Relaxed surfaces of BaSr3Bi2O (I4mm)

Miller indices refer to the conventional cell with roughly a = 5.1 Å, c = 18.2 Å. A slab's termination, or an adsorbate's site, needn't be the most stable one. Unless it was free, the lattice is the bulk crystal's, which may come from another functional.

A (110) slab (4 Ba, 8 Bi, 4 O and 12 Sr atoms), relaxed in r2SCAN+rVV10:
28
Lattice="7.1294 0 0 -3.5647 8.9829 0 0 0 30.0589" pbc="T T F"
Sr 5.218 3.253 8.215
Bi 3.703 0.652 9.628
Bi 3.606 5.646 9.693
Ba 0.111 0.007 9.77
O -0.227 3.576 9.764
Sr 0.033 6.059 9.908
Sr 1.812 3.184 11.144
Sr 5.356 3.172 11.638
Bi 0.038 0.697 13.234
Sr 3.553 5.994 13.25
Ba 3.585 0.03 13.25
O 3.536 3.429 13.251
Bi 0.011 5.572 13.289
Sr 1.748 3.174 14.902
Sr 5.313 3.174 15.157
Ba 0.02 0.03 16.808
Bi 3.603 0.697 16.825
O -0.029 3.429 16.807
Bi 3.576 5.572 16.77
Sr -0.012 5.994 16.809
Sr 1.792 3.172 18.421
Sr 5.377 3.184 18.915
Sr 3.597 6.059 20.151
Ba 3.676 0.007 20.289
O 3.338 3.576 20.295
Bi 0.139 0.652 20.431
Bi 0.042 5.646 20.366
Sr 1.653 3.253 21.844

A (107) slab (5 Ba, 10 Bi, 5 O and 15 Sr atoms), relaxed in r2SCAN+rVV10 with the first 17 atoms held:
35
Lattice="5.0413 0 0 -2.5206 19.7995 0 0 0 29.2767" pbc="T T F"
Bi 0 6.608 12.228
Sr 2.521 1.034 12.392
Bi 2.521 15.219 12.474
Ba 0 12.654 12.993
Sr 2.521 18.587 13.535
Sr 2.521 4.567 13.775
O 0 18.706 13.768
Bi 0 2.115 14.515
Sr 0 16.341 14.679
Bi 2.521 10.726 14.762
Ba 0 8.162 15.28
Sr 2.521 14.095 15.823
Sr 2.521 0.074 16.062
O 0 14.214 16.056
Bi 2.521 17.422 16.802
Bi 2.521 6.234 17.049
Sr 0 11.849 16.966
Bi 0 4.306 8.013
Ba 2.521 1.872 8.256
Sr 0 7.632 8.854
O 2.521 7.812 9.466
Sr 2.521 5.417 9.984
Bi 2.521 19.693 10.206
Ba 0 17.16 10.723
Sr 0 3.268 11.236
O 2.521 3.38 11.59
Sr 2.521 8.723 11.607
Ba 0 3.978 17.381
Sr 2.521 9.65 18.145
O 0 9.697 18.255
Sr 0 15.341 18.274
Bi 2.521 13.029 19.07
Sr 0 7.585 19.579
Sr 0 11.058 20.624
Bi 2.521 8.843 21.379

A (101) slab (3 Ba, 6 Bi, 3 O and 9 Sr atoms), relaxed in r2SCAN+rVV10 with the first 7 atoms held:
21
Lattice="5.0413 0 0 -2.5206 9.3299 0 0 0 29.5035" pbc="T T F"
Sr 2.521 1.718 12.754
O 0 1.97 12.824
Sr 0 4.448 13.52
Bi 0 7.985 14.512
Sr 0 1.037 15.181
Bi 2.521 3.331 15.824
Ba 2.521 6.628 16.75
Sr 2.521 3.072 7.946
O 0 3.674 8.186
Sr 0 5.855 9.099
Bi 2.521 0.059 9.618
Sr 0 2.292 10.269
Bi 2.521 4.715 10.997
Ba 2.521 8.076 11.901
Sr 2.521 0.332 17.619
O 0 0.528 17.688
Sr 0 3.091 18.337
Bi 0 6.652 19.457
Sr 2.521 9.21 20.105
Bi 2.521 2.04 20.526
Ba 2.521 5.188 21.319

A (110) slab (6 Ba, 12 Bi, 6 O and 18 Sr atoms), relaxed in r2SCAN+rVV10 with the first 12 atoms held:
42
Lattice="7.1294 0 0 -3.5647 8.9829 0 0 0 37.1883" pbc="T T F"
Ba 0 0.023 16.812
Bi 3.565 0.725 16.812
O 0 3.46 16.812
Bi 3.565 5.581 16.812
Sr 0 6.034 16.812
Sr 1.782 3.199 18.594
Sr 5.347 3.199 18.594
Ba 3.565 0.023 20.377
Bi 0 0.725 20.377
O 3.565 3.46 20.377
Bi 0 5.581 20.377
Sr 3.565 6.034 20.377
Sr 5.207 3.291 8.202
Bi 3.688 0.691 9.623
Bi 3.592 5.676 9.695
Ba 0.098 0.038 9.768
O -0.24 3.614 9.757
Sr 0.022 6.092 9.905
Sr 1.791 3.218 11.164
Sr 5.336 3.204 11.611
Ba 3.565 0.054 13.246
Bi 0.022 0.732 13.232
O 3.537 3.467 13.257
Bi 0.008 5.595 13.29
Sr 3.535 6.024 13.258
Sr 1.764 3.194 14.965
Sr 5.329 3.209 15.076
Sr 1.765 3.209 22.112
Sr 5.328 3.194 22.224
Ba 0 0.054 23.943
O -0.028 3.467 23.931
Bi 3.573 5.595 23.899
Sr -0.03 6.024 23.931
Bi 3.587 0.732 23.956
Sr 1.771 3.204 25.578
Sr 5.356 3.218 26.024
Sr 3.587 6.092 27.283
Ba 3.663 0.038 27.421
O 3.324 3.614 27.431
Bi 0.027 5.676 27.493
Bi 0.123 0.691 27.565
Sr 1.642 3.291 28.986

A (001) slab (2 Ba, 4 Bi, 2 O and 6 Sr atoms), relaxed in r2SCAN+rVV10 with the first 4 atoms held:
14
Lattice="5.0413 0 0 0 5.0413 0 0 0 30.794" pbc="T T F"
Bi 2.521 2.521 13.458
Sr 0 0 13.911
Ba 2.521 2.521 16.883
Bi 0 0 17.585
Ba 0 0 8.057
Bi 2.521 2.521 8.586
Sr 2.521 0 11.05
Sr 0 2.521 11.05
O 0 0 11.095
Sr 2.521 0 20.083
Sr 0 2.521 20.083
O 2.521 2.521 20.29
Bi 0 0 22.481
Sr 2.521 2.521 22.812

A (213) slab (5 Ba, 10 Bi, 5 O and 15 Sr atoms), relaxed in r2SCAN+rVV10 with the first 14 atoms held:
35
Lattice="9.6644 0 0 1.3149 11.1957 0 0 0 27.2487" pbc="T T F"
Bi 5.188 9.606 11.812
Sr 2.316 7.673 12.028
O 1.902 2.047 12.12
Bi 9.023 5.75 12.211
Sr 4.294 1.766 13.027
Ba 8.371 9.232 13.019
Sr 2.316 11.078 13.083
Bi 3.873 5.22 13.922
Sr 1.001 3.287 14.138
O 1.902 8.857 14.23
Bi 7.709 1.365 14.321
Ba 7.056 4.846 15.129
Sr 4.294 8.576 15.137
Sr 1.001 6.693 15.193
O 4.795 10.292 8.46
Sr 3.452 8.475 8.822
Sr 6.959 10.676 9.034
Sr 2.421 0.719 9.764
Bi 5.167 2.799 9.784
Bi 10.359 10.22 10.12
O 3.444 6.504 10.282
Sr 2.445 4.374 10.835
Ba 8.294 2.41 10.979
Sr 5.627 6.06 11.056
Bi 2.426 0.888 16.19
Sr 10.769 9.921 16.285
O 0.57 4.503 16.526
Bi 7.7 8.278 16.597
Ba 5.636 0.579 17.147
Sr 3.158 4.264 17.068
Sr 9.307 2.468 17.266
Bi 2.606 7.508 18.117
Sr 9.399 5.915 18.339
Bi 6.536 3.806 18.582
Ba 5.659 7.081 19.206

A (314) slab (7 Ba, 14 Bi, 7 O and 21 Sr atoms), relaxed in r2SCAN+rVV10 with the first 22 atoms held:
49
Lattice="9.6644 0 0 2.6297 15.7235 0 0 0 28.1715" pbc="T T F"
Sr 5.609 5.527 11.766
O 1.902 1.298 12.407
Ba 9.686 12.927 12.76
Bi 9.023 4.956 12.994
Sr 2.316 6.886 13.071
Bi 5.188 8.83 13.117
Sr 3.631 14.748 13.071
Sr 4.294 0.898 13.268
O 3.216 12.393 13.909
Ba 8.371 8.298 14.262
Bi 7.709 0.327 14.497
Sr 1.001 2.257 14.573
Bi 3.873 4.201 14.619
Sr 2.316 10.119 14.573
Sr 5.609 11.993 14.77
O 1.902 7.764 15.412
Ba 7.056 3.669 15.764
Bi 9.023 11.422 15.999
Sr 1.001 5.49 16.075
Sr 2.316 13.352 16.075
Bi 5.188 15.296 16.121
Sr 4.294 7.364 16.273
O 6.131 14.539 8.437
Sr 4.788 12.711 8.561
Sr 8.283 14.871 9.071
O 4.783 10.456 9.68
Sr 2.436 0.285 9.933
Bi 11.693 14.322 9.986
Sr 3.498 8.327 10.072
Bi 5.163 2.368 10.181
Sr 6.913 10.266 10.687
O 3.434 6.086 11.101
Ba 8.298 1.834 11.333
Sr 2.46 3.825 11.432
Bi 10.312 9.584 11.529
Sr 3.504 11.53 11.541
Bi 6.494 13.423 11.764
O 0.623 3.116 17.108
Ba 8.299 14.841 17.19
Bi 3.902 10.665 17.525
Sr 9.39 1.018 17.578
Sr 3.192 2.823 17.583
Sr 10.866 8.709 17.649
Bi 7.739 6.831 17.658
Ba 6.978 10.118 18.489
Bi 6.593 2.137 19.038
Sr 9.439 4.287 19.094
Bi 2.629 5.9 19.076
Ba 5.68 5.301 20.087

A (312) slab (7 Ba, 14 Bi, 7 O and 21 Sr atoms), relaxed in r2SCAN+rVV10 with the first 19 atoms held:
49
Lattice="9.6644 0 0 4.405 15.0494 0 0 0 26.3097" pbc="T T F"
Bi 5.188 0.124 11.41
Sr 2.979 7.796 11.489
Sr 10.665 4.572 11.778
Sr 8.036 12.096 11.778
Ba 8.371 1.237 12.008
Bi 6.394 8.989 12.131
O 1.902 2.353 12.609
Bi 10.908 10.567 12.98
Sr 4.294 3.189 13.059
Sr 9.35 7.49 13.348
Sr 6.721 15.014 13.348
Ba 4.427 11.679 13.578
Bi 7.709 4.383 13.701
O 7.621 12.796 14.179
Bi 2.558 5.96 14.549
Sr 10.014 13.632 14.628
Sr 1.001 2.883 14.918
Sr 8.036 10.408 14.918
Ba 5.741 7.073 15.148
O 3.776 0.923 8.306
Bi 12.151 9.314 8.327
Sr 5.606 2.214 8.638
Sr 8.059 13.745 8.633
Sr 10.963 6.14 8.667
Bi 8.914 3.332 9.094
Ba 5.455 10.456 9.057
O 9.029 11.693 9.661
Sr 2.203 1.744 9.841
Sr 11.337 12.31 10.025
Bi 3.921 4.773 10.069
Sr 9.436 9.307 10.106
Ba 7.077 5.825 10.561
Bi 5.079 13.561 10.579
O 10.217 6.976 11.006
Bi 13.48 14.885 15.735
O 8.905 8.14 15.888
Sr 11.301 9.093 16.029
Bi 3.778 1.287 16.27
Sr 6.876 13.205 16.522
Ba 6.885 2.563 16.616
Sr 9.295 5.709 16.614
Bi 5.01 10.239 16.745
O 10.668 3.739 17.276
Sr 3.308 4.529 17.423
Bi 9.589 11.594 17.687
Sr 7.709 8.762 18.047
Sr 1.052 1.69 18.163
Ba 12.674 12.535 18.232
Bi 6.459 5.556 18.356

A (112) slab (8 Ba, 16 Bi, 8 O and 24 Sr atoms), relaxed in r2SCAN+rVV10 with the first 24 atoms held:
56
Lattice="9.6644 0 0 0 14.2589 0 0 0 29.0535" pbc="T T F"
Sr 4.294 3.565 12.163
Sr 4.294 10.694 12.163
Sr 1.001 1.782 12.774
Sr 1.001 5.347 12.774
Sr 1.001 8.912 12.774
Sr 1.001 12.477 12.774
Ba 7.056 0 13.259
Ba 7.056 7.129 13.259
Bi 7.709 3.565 13.518
Bi 7.709 10.694 13.518
O 0.587 0 14.527
O 0.587 7.129 14.527
Bi 2.558 3.565 15.309
Bi 2.558 10.694 15.309
Sr 2.979 0 15.476
Sr 2.979 7.129 15.476
Sr 9.35 1.782 16.087
Sr 9.35 5.347 16.087
Sr 9.35 8.912 16.087
Sr 9.35 12.477 16.087
Ba 5.741 3.565 16.572
Ba 5.741 10.694 16.572
Bi 6.394 0 16.831
Bi 6.394 7.129 16.831
O 3.484 0 8.401
Bi 5.14 3.792 8.716
Bi 5.14 10.467 8.716
Sr 5.668 0 8.825
Sr 5.973 7.129 9.104
Sr 2.444 1.744 9.313
Sr 2.444 12.515 9.313
Sr 2.338 5.254 9.571
Sr 2.338 9.005 9.571
Bi 9.076 0 10.128
Ba 8.223 3.493 10.056
Bi 9.175 7.129 10.093
Ba 8.223 10.766 10.056
O 1.857 3.61 11.174
O 1.857 10.649 11.174
Bi 3.862 7.129 11.932
Bi 3.87 0 12.062
O 9.008 3.519 17.913
O 9.008 10.74 17.913
Sr 1.866 3.661 18.632
Bi 1.256 7.129 18.643
Sr 1.866 10.598 18.632
Bi 1.088 0 18.715
Sr 7.985 1.892 19.277
Sr 7.985 12.367 19.277
Sr 7.921 5.396 19.542
Sr 7.921 8.863 19.542
Ba 4.251 0 19.89
Bi 5.104 3.4 20.041
Bi 5.104 10.859 20.041
Ba 4.608 7.129 20.318
O 6.94 7.129 20.553

A (213) slab (10 Ba, 20 Bi, 10 O and 30 Sr atoms), relaxed in r2SCAN+rVV10 with the first 26 atoms held:
70
Lattice="11.2726 0 0 -2.2545 19.1968 0 0 0 26.4137" pbc="T T F"
O 5.636 7.154 11.221
O 4.509 16.753 11.221
Bi 10.145 0.513 11.312
Bi 9.018 10.111 11.312
Ba 2.255 1.567 12.12
Sr 5.636 4.745 12.128
Ba 1.127 11.165 12.12
Sr 4.509 14.344 12.128
Sr 3.382 7.796 12.184
Sr 2.255 17.395 12.184
Bi 9.018 5.566 13.023
Bi 7.891 15.165 13.023
Sr 6.764 8.193 13.239
Sr 5.636 17.792 13.239
O 1.127 7.949 13.331
O 0 17.547 13.331
Bi 5.636 1.307 13.422
Bi 4.509 10.906 13.422
Ba 9.018 2.361 14.23
Sr 1.127 5.54 14.238
Ba 7.891 11.96 14.23
Sr 0 15.138 14.238
Sr 10.145 8.591 14.294
Sr 9.018 18.189 14.294
Bi 4.509 6.361 15.133
Bi 3.382 15.959 15.133
Ba -1.835 18.146 8.012
Sr 0.769 6.402 8.072
Sr 2.563 12.361 8.432
Bi 6.957 4.162 8.749
Bi 5.562 13.707 8.735
Bi 2.48 9.147 9.075
Sr 3.264 16.222 9.13
Sr 4.588 6.375 9.162
Bi 1.217 18.833 9.229
O 8.93 16.187 9.286
O 10.293 6.262 9.407
Sr 8.964 13.805 9.89
Ba 6.574 1.12 10.023
Sr 8.083 6.978 9.978
Sr 10.062 3.976 10.238
Ba 5.743 10.509 10.164
Sr 6.733 16.585 10.159
Bi 2.202 4.792 10.822
Bi 1.109 14.281 10.769
Sr 0.027 7.521 11.198
Sr -1.005 16.954 11.164
Sr 2.113 9.169 15.279
Sr 1.117 18.533 15.292
O 7.969 9.1 15.393
Bi 0.018 11.89 15.515
O 6.719 18.329 15.537
Bi 1.14 2.068 15.553
Sr 6.73 15.844 16.18
Ba 4.565 3 16.294
Sr 5.705 9.503 16.336
Sr 8.187 5.821 16.353
Sr 4.321 19.049 16.548
Ba 3.456 12.414 16.625
O 4.36 0.511 17.147
Bi -0.089 7.175 17.221
O 3.49 9.692 17.17
Sr 10.069 0.406 17.297
Sr 9.199 9.874 17.301
Bi -1.305 16.926 17.368
Bi 7.814 2.782 17.596
Bi 6.899 12.492 17.665
Sr 2.972 7.688 18.127
Ba -1.276 13.715 18.228
Sr 2.566 0.447 18.413
